Relaxed structures from a DFT study of these cases:
- the etch reaction MnO(s) + 2 Hacac(g) → Mn(acac)2(g) + H2O(g) of bulk MnO (R-3m)
- a top Mn atom (originally bonded to 5 O) carrying 2 acac (the surface has 2 H on its O atoms) on bare MnO(100)
- a top Mn atom (originally bonded to 5 O) carrying 1 acac (the surface has 1 H on its O atoms) on bare MnO(100)
- the reaction Mn* + 2 Hacac(g) → Mn vacancy holding 2 H + Mn(acac)2(g) at a top Mn atom (originally bonded to 5 O) on bare MnO(100)
- the reaction Mn(acac)* + Hacac(g) → Mn(acac)2* + H* (on O) at a top Mn atom (originally bonded to 5 O) on bare MnO(100)
- the reaction Mn(acac)2* + 2 H* (on O) → Mn vacancy holding 2 H + Mn(acac)2(g) at a top Mn atom (originally bonded to 5 O) on bare MnO(100)

They can include metastable forms and reference structures, such as a clean host or a free molecule. Learned potentials proposed many of the starting structures, and made any amorphous part.

A slab (H2Mn55O56, net moment 5 μB), relaxed in r2SCAN+rVV10 with the first 28 atoms held:
113
Lattice="11.2559 0 0 -4.0993 12.0233 0 0 0 27.5" pbc="T T F"
Mn 9.128 0.386 6.017
O 6.982 0.799 6
Mn 4.816 1.245 6.017
O 2.669 1.659 6.001
Mn 0.503 2.103 6.017
O 9.612 2.517 6
Mn 7.446 2.962 6.017
O 5.299 3.377 6.001
Mn 3.133 3.821 6.017
O 0.987 4.235 6
Mn -1.179 4.68 6.017
O 7.929 5.094 6.001
Mn 5.764 5.538 6.017
O 3.617 5.953 6
Mn 1.45 6.398 6.017
O -0.696 6.812 6.001
Mn 8.394 7.256 6.017
O 6.247 7.67 6
Mn 4.081 8.115 6.016
O 1.934 8.53 6.001
Mn -0.232 8.974 6.017
O -2.378 9.388 6
Mn 6.711 9.833 6.017
O 4.565 10.247 6.001
Mn 2.399 10.691 6.017
O 0.252 11.105 6
Mn -1.914 11.551 6.016
O -4.061 11.965 6.001
O 9.172 0.312 8.177
Mn 7.012 0.747 8.156
O 4.857 1.183 8.176
Mn 2.703 1.611 8.164
O 0.551 2.039 8.184
Mn 9.647 2.472 8.173
O 7.482 2.898 8.182
Mn 5.33 3.337 8.173
O 3.169 3.76 8.191
Mn 1.006 4.194 8.182
O -1.142 4.598 8.192
Mn 7.978 5.045 8.18
O 5.809 5.477 8.2
Mn 3.651 5.899 8.182
O 1.516 6.328 8.193
Mn -0.66 6.748 8.162
O 8.421 7.191 8.187
Mn 6.291 7.617 8.189
O 4.128 8.038 8.199
Mn 1.958 8.474 8.176
O -0.18 8.917 8.186
Mn -2.326 9.321 8.183
O 6.765 9.757 8.195
Mn 4.609 10.18 8.17
O 2.451 10.617 8.18
Mn 0.279 11.034 8.179
O -1.876 11.479 8.183
Mn -4.026 11.904 8.167
Mn 9.209 0.256 10.348
O 7.048 0.697 10.349
O -0.644 6.717 10.283
Mn 2.468 10.594 10.342
Mn 4.88 1.142 10.353
O 2.72 1.566 10.359
Mn 0.561 1.983 10.359
O 9.666 2.399 10.352
Mn 7.518 2.826 10.353
O 5.348 3.286 10.366
Mn 3.182 3.721 10.382
O 1.026 4.145 10.401
O 7.979 4.99 10.398
Mn 5.843 5.434 10.401
O 3.651 5.858 10.411
Mn 1.448 6.303 10.397
Mn 8.536 7.118 10.404
O 6.341 7.561 10.415
Mn 4.141 7.989 10.385
O 1.997 8.419 10.404
O -2.288 9.274 10.406
Mn 6.808 9.697 10.396
O 4.627 10.129 10.359
O 0.332 11.029 10.353
Mn -1.827 11.435 10.356
O -3.993 11.849 10.359
Mn -1.123 4.625 10.473
Mn -0.156 8.787 10.47
O 9.32 0.261 12.539
Mn 7.114 0.638 12.524
O 4.812 1.04 12.545
Mn 2.742 1.477 12.53
O 0.687 1.938 12.548
Mn 9.731 2.274 12.534
O 7.361 2.684 12.54
Mn 5.324 3.155 12.538
Mn 7.984 4.688 12.544
Mn 4.7 10.113 12.529
O 2.661 10.624 12.548
Mn 0.407 11.037 12.544
O -1.903 11.378 12.548
Mn -3.961 11.771 12.53
O 3.307 3.704 12.56
Mn 1 3.973 12.551
O -1.265 4.279 12.587
O 5.996 5.439 12.585
Mn 3.805 5.753 12.56
Mn 6.285 7.553 12.577
O 4.062 7.874 12.581
Mn 2.073 8.557 12.553
O 0.061 9.049 12.588
Mn -2.099 9.336 12.564
O 6.707 9.629 12.559
O 1.524 6.035 12.652
O 8.514 7.339 12.664
H 0.769 6.462 13.083
H -2.03 6.813 13.057

A slab (H2Mn55O56, net moment 5 μB), relaxed in r2SCAN+rVV10 with the first 28 atoms held:
113
Lattice="11.2559 0 0 -4.0993 12.0233 0 0 0 27.5" pbc="T T F"
Mn 9.128 0.386 6.017
O 6.982 0.799 6
Mn 4.816 1.245 6.017
O 2.669 1.659 6.001
Mn 0.503 2.103 6.017
O 9.612 2.517 6
Mn 7.446 2.962 6.017
O 5.299 3.377 6.001
Mn 3.133 3.821 6.017
O 0.987 4.235 6
Mn -1.179 4.68 6.017
O 7.929 5.094 6.001
Mn 5.764 5.538 6.017
O 3.617 5.953 6
Mn 1.45 6.398 6.017
O -0.696 6.812 6.001
Mn 8.394 7.256 6.017
O 6.247 7.67 6
Mn 4.081 8.115 6.016
O 1.934 8.53 6.001
Mn -0.232 8.974 6.017
O -2.378 9.388 6
Mn 6.711 9.833 6.017
O 4.565 10.247 6.001
Mn 2.399 10.691 6.017
O 0.252 11.105 6
Mn -1.914 11.551 6.016
O -4.061 11.965 6.001
O 9.171 0.313 8.176
Mn 7.011 0.732 8.162
O 4.855 1.162 8.186
Mn 2.7 1.614 8.165
O 0.552 2.052 8.189
Mn 9.649 2.474 8.173
O 7.479 2.888 8.182
Mn 5.33 3.328 8.172
O 3.167 3.756 8.19
Mn 1.009 4.207 8.188
O -1.143 4.604 8.193
Mn 7.977 5.043 8.177
O 5.818 5.471 8.187
Mn 3.652 5.896 8.179
O 1.516 6.333 8.198
Mn -0.651 6.745 8.161
O 8.426 7.195 8.181
Mn 6.299 7.613 8.181
O 4.141 8.046 8.192
Mn 1.962 8.46 8.179
O -0.185 8.921 8.182
Mn -2.338 9.33 8.177
O 6.764 9.767 8.189
Mn 4.595 10.19 8.169
O 2.438 10.607 8.187
Mn 0.283 11.038 8.183
O -1.872 11.479 8.187
Mn -4.025 11.919 8.172
Mn 9.202 0.268 10.349
O 9.657 2.408 10.35
O -0.647 6.741 10.282
O 7.031 0.658 10.354
Mn 4.882 1.125 10.359
O 2.732 1.574 10.355
Mn 0.565 2.034 10.381
Mn 7.52 2.81 10.353
O 5.359 3.263 10.356
Mn 3.187 3.721 10.381
O 1.03 4.18 10.421
O 7.987 4.994 10.392
Mn 5.86 5.416 10.381
O 3.726 5.851 10.369
Mn 8.539 7.136 10.402
O 6.379 7.567 10.404
Mn 4.186 7.976 10.357
O 2.005 8.421 10.401
Mn -0.173 8.792 10.403
O -2.305 9.299 10.409
Mn 6.782 9.726 10.367
O 4.633 10.142 10.36
Mn 2.461 10.551 10.389
O 0.304 10.958 10.409
Mn -1.834 11.463 10.363
O -3.994 11.889 10.362
Mn -1.123 4.643 10.457
Mn 1.465 6.314 10.465
O 9.225 0.237 12.546
Mn 7.101 0.596 12.52
O 4.923 1.036 12.546
Mn 2.739 1.535 12.539
O 0.615 1.985 12.548
Mn 9.736 2.301 12.529
O 7.435 2.68 12.525
Mn 5.363 3.143 12.528
Mn 8 4.681 12.526
Mn 3.78 5.661 12.53
O 4.317 8.001 12.545
Mn 2.257 8.263 12.53
O 6.807 9.773 12.549
Mn 4.703 10.125 12.536
Mn -3.968 11.88 12.528
O 3.275 3.604 12.553
Mn 0.961 4.225 12.589
O -1.232 4.339 12.582
O 5.955 5.338 12.573
O 1.8 6.241 12.587
Mn 6.283 7.482 12.56
Mn -2.392 9.456 12.557
O 2.513 10.439 12.572
Mn 0.409 11.037 12.565
O -1.818 11.473 12.556
O 8.409 7.337 12.678
O -0.247 8.987 12.676
H -2.168 6.824 13.137
H -0.148 8.167 13.178

A slab (H2Mn55O56, net moment 5 μB), relaxed in r2SCAN+rVV10 with the first 28 atoms held:
113
Lattice="11.2559 0 0 -4.0993 12.0233 0 0 0 27.5" pbc="T T F"
Mn 9.128 0.386 6.017
O 6.982 0.799 6
Mn 4.816 1.245 6.017
O 2.669 1.659 6.001
Mn 0.503 2.103 6.017
O 9.612 2.517 6
Mn 7.446 2.962 6.017
O 5.299 3.377 6.001
Mn 3.133 3.821 6.017
O 0.987 4.235 6
Mn -1.179 4.68 6.017
O 7.929 5.094 6.001
Mn 5.764 5.538 6.017
O 3.617 5.953 6
Mn 1.45 6.398 6.017
O -0.696 6.812 6.001
Mn 8.394 7.256 6.017
O 6.247 7.67 6
Mn 4.081 8.115 6.016
O 1.934 8.53 6.001
Mn -0.232 8.974 6.017
O -2.378 9.388 6
Mn 6.711 9.833 6.017
O 4.565 10.247 6.001
Mn 2.399 10.691 6.017
O 0.252 11.105 6
Mn -1.914 11.551 6.016
O -4.061 11.965 6.001
Mn -0.669 6.764 8.108
O 9.17 0.308 8.167
Mn 7.022 0.754 8.169
O 4.864 1.189 8.17
Mn 2.707 1.606 8.17
O 0.546 2.038 8.175
Mn 9.646 2.456 8.166
O 7.496 2.911 8.183
Mn 5.33 3.329 8.176
O 3.172 3.777 8.186
Mn 1.026 4.177 8.186
O -1.123 4.651 8.206
Mn 7.966 5.037 8.188
O 5.809 5.471 8.196
Mn 3.653 5.901 8.195
O 1.455 6.341 8.217
O 8.477 7.174 8.216
Mn 6.273 7.604 8.174
O 4.103 8.034 8.189
Mn 1.972 8.482 8.189
O -0.193 8.864 8.219
Mn -2.339 9.33 8.184
O 6.76 9.739 8.18
Mn 4.608 10.179 8.172
O 2.438 10.619 8.181
Mn 0.292 11.055 8.167
O -1.861 11.475 8.179
Mn -4.021 11.891 8.163
O 7.052 0.717 10.348
O 2.735 1.572 10.338
O 9.682 2.371 10.325
O 6.271 7.56 10.343
O 4.639 10.149 10.346
O 0.344 11.058 10.33
O -3.983 11.836 10.319
Mn 9.218 0.248 10.37
Mn 4.891 1.153 10.37
Mn 0.579 1.935 10.356
Mn 7.527 2.849 10.391
O 5.359 3.291 10.364
Mn 3.202 3.705 10.411
O 1.042 4.156 10.375
Mn -1.099 4.474 10.414
O 8.033 4.993 10.388
Mn 5.852 5.415 10.427
O 3.651 5.853 10.414
Mn 1.569 6.277 10.401
Mn 8.401 7.147 10.415
Mn 4.152 8.011 10.422
O 1.989 8.422 10.401
Mn -0.136 8.934 10.433
O -2.287 9.253 10.366
Mn 6.807 9.699 10.394
Mn 2.495 10.609 10.366
Mn -1.829 11.424 10.388
O -0.584 6.681 10.644
H -0.679 6.729 11.614
O 9.238 0.193 12.539
Mn 7.096 0.641 12.534
Mn 2.784 1.497 12.536
O 0.609 1.798 12.507
O 7.56 2.775 12.542
Mn 0.996 3.846 12.53
O 8.296 7.081 12.527
O -0.08 9.042 12.54
O 6.897 9.709 12.534
Mn 4.72 10.096 12.544
O 2.564 10.599 12.539
O -1.784 11.435 12.519
Mn -3.9 11.749 12.536
O 4.928 1.134 12.555
Mn 9.69 2.242 12.552
Mn 5.497 3.202 12.556
O 3.06 3.64 12.563
O -1.026 4.251 12.553
Mn 8.252 4.987 12.565
O 5.787 5.266 12.569
Mn 3.807 5.715 12.597
Mn 6.317 7.538 12.58
O 4.278 8.023 12.565
Mn 2 8.577 12.566
Mn -2.195 9.108 12.554
Mn 0.328 11.047 12.561
O 1.809 6.444 12.711
H 1.102 6.284 13.35

A slab (H2Mn55O56, net moment 5 μB), relaxed in r2SCAN+rVV10 with the first 28 atoms held:
113
Lattice="11.2559 0 0 -4.0993 12.0233 0 0 0 27.5" pbc="T T F"
Mn 9.128 0.386 6.017
O 6.982 0.799 6
Mn 4.816 1.245 6.017
O 2.669 1.659 6.001
Mn 0.503 2.103 6.017
O 9.612 2.517 6
Mn 7.446 2.962 6.017
O 5.299 3.377 6.001
Mn 3.133 3.821 6.017
O 0.987 4.235 6
Mn -1.179 4.68 6.017
O 7.929 5.094 6.001
Mn 5.764 5.538 6.017
O 3.617 5.953 6
Mn 1.45 6.398 6.017
O -0.696 6.812 6.001
Mn 8.394 7.256 6.017
O 6.247 7.67 6
Mn 4.081 8.115 6.016
O 1.934 8.53 6.001
Mn -0.232 8.974 6.017
O -2.378 9.388 6
Mn 6.711 9.833 6.017
O 4.565 10.247 6.001
Mn 2.399 10.691 6.017
O 0.252 11.105 6
Mn -1.914 11.551 6.016
O -4.061 11.965 6.001
O 9.174 0.312 8.176
Mn 7.014 0.747 8.156
O 4.859 1.182 8.176
Mn 2.704 1.61 8.165
O 0.552 2.037 8.183
Mn 9.648 2.474 8.174
O 7.481 2.898 8.182
Mn 5.328 3.337 8.173
O 3.166 3.761 8.19
Mn 1.004 4.193 8.182
O -1.145 4.601 8.192
Mn 7.977 5.046 8.18
O 5.806 5.477 8.2
Mn 3.65 5.9 8.182
O 1.512 6.329 8.193
Mn -0.66 6.749 8.161
O 8.419 7.191 8.187
Mn 6.29 7.617 8.189
O 4.126 8.04 8.198
Mn 1.958 8.475 8.176
O -0.18 8.917 8.186
Mn -2.325 9.32 8.183
O 6.767 9.756 8.195
Mn 4.611 10.18 8.17
O 2.452 10.616 8.179
Mn 0.281 11.034 8.179
O -1.874 11.477 8.183
Mn -4.024 11.903 8.168
Mn 9.214 0.26 10.348
O 7.051 0.7 10.349
O -0.635 6.719 10.281
Mn 2.474 10.597 10.342
Mn 4.884 1.146 10.353
O 2.724 1.569 10.359
Mn 0.566 1.985 10.359
O 9.672 2.403 10.353
Mn 7.524 2.829 10.353
O 5.354 3.289 10.366
Mn 3.19 3.723 10.382
O 1.034 4.146 10.401
O 7.989 4.992 10.398
Mn 5.852 5.438 10.402
O 3.659 5.86 10.411
Mn 1.457 6.304 10.396
Mn 8.544 7.121 10.407
O 6.348 7.565 10.415
Mn 4.149 7.991 10.384
O 2.003 8.422 10.402
O -2.283 9.276 10.406
Mn 6.813 9.701 10.398
O 4.63 10.132 10.359
O 0.337 11.032 10.352
Mn -1.821 11.438 10.357
O -3.988 11.853 10.358
Mn -1.114 4.627 10.475
Mn -0.148 8.79 10.468
O 9.325 0.267 12.539
Mn 7.122 0.642 12.525
O 4.816 1.043 12.544
Mn 2.747 1.477 12.531
O 0.694 1.941 12.547
Mn 9.74 2.278 12.535
O 7.365 2.687 12.539
Mn 5.329 3.159 12.539
Mn 7.99 4.688 12.544
Mn 4.703 10.119 12.531
O 2.666 10.628 12.547
Mn 0.42 11.04 12.543
O -1.899 11.381 12.548
Mn -3.957 11.771 12.531
O 3.312 3.711 12.559
Mn 1.012 3.977 12.551
O -1.259 4.283 12.588
O 6.005 5.443 12.583
Mn 3.815 5.757 12.561
Mn 6.291 7.559 12.578
O 4.068 7.875 12.579
Mn 2.08 8.555 12.552
O 0.069 9.052 12.586
Mn -2.085 9.34 12.564
O 6.707 9.636 12.557
O 1.527 6.041 12.651
O 8.517 7.348 12.668
H 0.766 6.464 13.074
H -2.036 6.817 13.069
